Relaxed structures: I-42m Cu2WS4(001) on Pm-3m SrTiO3(100)

1 cell of Cu2WS4(001) on 2 of SrTiO3(100), with [100] along [011]; the film is strained by +2.2% and +2.2% in the plane and −2.6% along its normal. The learned potential PET-MAD placed the film on the substrate, for up to three pairs of terminations. DFT then relaxed up to 6 Å on each side of the interface, with the rest of the substrate held and the rest of the film rigid, and the same atoms of each slab alone.

The interface (8 Cu, 30 O, 16 S, 10 Sr, 10 Ti and 4 W atoms), relaxed in r2SCAN+rVV10:
78
Lattice="3.902 3.902 0 -3.902 3.902 0 0 0 51.2" pbc="T T F"
O 0.046 1.98 6.634
O -1.913 3.937 6.628
O 1.989 3.937 6.628
O 0.046 5.881 6.634
Ti 1.89 1.905 6.721
Ti 1.89 5.806 6.721
Sr -0.035 3.886 8.462
Sr 3.867 3.886 8.462
O -1.932 1.957 8.562
O -1.932 5.859 8.562
Ti 1.908 1.948 10.53
O 0.022 1.952 10.512
O -1.923 3.902 10.513
O 1.979 3.902 10.513
Ti 1.908 5.85 10.53
O 0.022 5.854 10.512
Sr 0 0 12.451
O -1.951 1.951 12.451
O 1.951 1.951 12.451
Sr 0 3.902 12.451
Ti -1.951 1.951 14.403
O 0 1.951 14.403
Ti 1.951 1.951 14.403
O -1.951 3.902 14.403
O 1.951 3.902 14.403
O 0 5.853 14.403
Sr 0 0 16.354
O -1.951 1.951 16.354
O 1.951 1.951 16.354
Sr 0 3.902 16.354
Ti -1.951 1.951 18.305
O 0 1.951 18.305
Ti 1.951 1.951 18.305
O -1.951 3.902 18.305
O 1.951 3.902 18.305
O 0 5.853 18.305
Sr 0 3.902 20.213
O -1.949 5.853 20.235
O 1.949 5.853 20.235
Sr 0 7.803 20.213
O 0 1.893 22.193
O -1.894 3.902 22.198
O 1.894 3.902 22.199
O 0 5.91 22.202
Ti 1.949 1.949 22.257
Ti 1.952 5.851 22.257
Sr -0.001 3.903 23.957
Sr -0.001 7.8 23.957
O 1.944 1.951 24.15
O -1.944 1.952 24.15
S -0.029 4.005 27.177
S -0.029 7.762 27.177
Cu -1.98 3.932 28.431
Cu 1.922 3.932 28.431
W -0.028 5.883 28.399
S -1.858 5.883 29.68
S 1.801 5.883 29.68
S -0.028 0.136 32.101
S -0.026 3.826 32.105
W -0.03 1.98 33.358
Cu -1.978 3.934 33.358
Cu 1.925 3.925 33.358
S -1.873 1.98 34.613
S 1.812 1.977 34.617
S -0.028 4.038 37.022
S -0.026 7.729 37.027
Cu -1.977 3.925 38.28
Cu 1.924 3.934 38.279
W -0.03 5.882 38.28
S -1.873 5.882 39.535
S 1.812 5.879 39.539
S -0.03 0.138 42.004
S -0.031 3.817 42.005
W -0.031 1.977 43.275
Cu -1.979 3.93 43.259
Cu 1.921 3.925 43.258
S -1.874 1.976 44.532
S 1.809 1.976 44.539

The strained slab of I-42m Cu2WS4(001) alone (8 Cu, 16 S and 4 W atoms), relaxed in r2SCAN+rVV10:
28
Lattice="3.902 3.902 0 -3.902 3.902 0 0 0 30.72" pbc="T T F"
S -0.034 4.035 6.645
S -0.036 7.721 6.649
Cu -1.98 3.922 7.922
Cu 1.918 3.933 7.921
W -0.035 5.878 7.904
S -1.873 5.877 9.174
S 1.801 5.876 9.18
S -0.034 0.133 11.637
S -0.031 3.824 11.642
W -0.036 1.977 12.894
Cu -1.984 3.931 12.894
Cu 1.919 3.922 12.895
S -1.878 1.977 14.149
S 1.806 1.974 14.153
S -0.034 4.035 16.558
S -0.031 7.726 16.563
Cu -1.983 3.922 17.816
Cu 1.918 3.931 17.815
W -0.036 5.879 17.816
S -1.878 5.879 19.071
S 1.806 5.876 19.075
S -0.036 0.135 21.54
S -0.036 3.814 21.541
W -0.037 1.974 22.811
Cu -1.984 3.928 22.795
Cu 1.915 3.922 22.794
S -1.879 1.974 24.068
S 1.804 1.973 24.075

The interface (8 Cu, 30 O, 16 S, 10 Sr, 10 Ti and 4 W atoms), relaxed in r2SCAN+rVV10:
78
Lattice="3.902 3.902 0 -3.902 3.902 0 0 0 51.2" pbc="T T F"
O 1.948 1.948 6.801
O 1.948 5.85 6.801
Sr -3.898 3.904 7.01
Sr 0.004 3.904 7.01
O -0.001 1.949 8.747
Ti -1.95 1.952 8.701
Ti 1.952 1.952 8.701
O -1.952 3.9 8.746
O 1.95 3.9 8.746
O -0.001 5.851 8.747
O 1.95 1.949 10.713
O 1.95 5.851 10.713
Sr -3.9 3.903 10.755
Sr 0.002 3.903 10.755
Ti -1.951 1.951 12.648
O 0 1.951 12.648
Ti 1.951 1.951 12.648
O -1.951 3.902 12.648
O 1.951 3.902 12.648
O 0 5.853 12.648
Sr 0 0 14.599
O -1.951 1.951 14.599
O 1.951 1.951 14.599
Sr 0 3.902 14.599
Ti -1.951 1.951 16.55
O 0 1.951 16.55
Ti 1.951 1.951 16.55
O -1.951 3.902 16.55
O 1.951 3.902 16.55
O 0 5.853 16.55
Sr 0 0 18.501
O -1.951 1.951 18.501
O 1.951 1.951 18.501
Sr 0 3.902 18.501
O 0.019 1.838 20.445
O 1.837 3.921 20.429
Ti -1.984 5.813 20.43
Ti 1.911 5.814 20.43
O 0.019 6.006 20.443
O -1.799 3.921 20.456
O -1.932 1.943 22.398
O 1.971 1.999 22.397
Sr -0.023 3.872 22.5
Sr -0.025 7.778 22.504
Ti -2.006 5.795 24.249
O 0.041 1.997 24.33
O -1.932 3.944 24.277
Ti 1.897 5.792 24.252
O 0.041 5.874 24.331
O 1.999 3.944 24.355
S -1.877 2.112 27.07
S -1.877 5.845 27.069
Cu 0.074 2.029 28.311
W -1.879 3.978 28.305
Cu 0.074 5.927 28.311
S -3.714 3.978 29.575
S -0.044 3.978 29.575
S -1.875 1.926 32.003
S 2.024 2.138 31.998
Cu 0.075 2.025 33.256
W 2.022 3.982 33.255
Cu 0.074 5.936 33.255
S -0.038 0.077 34.514
S 0.18 3.982 34.51
S -1.878 2.138 36.92
S -1.875 5.828 36.925
Cu 0.074 2.034 38.177
W -1.88 3.982 38.177
Cu 0.075 5.927 38.178
S -3.722 3.982 39.432
S -0.038 3.979 39.436
S -1.881 1.917 41.902
S 2.022 2.139 41.901
Cu 0.071 2.025 43.155
W 2.021 3.979 43.173
Cu 0.074 5.932 43.157
S -0.04 0.076 44.436
S 0.178 3.978 44.429
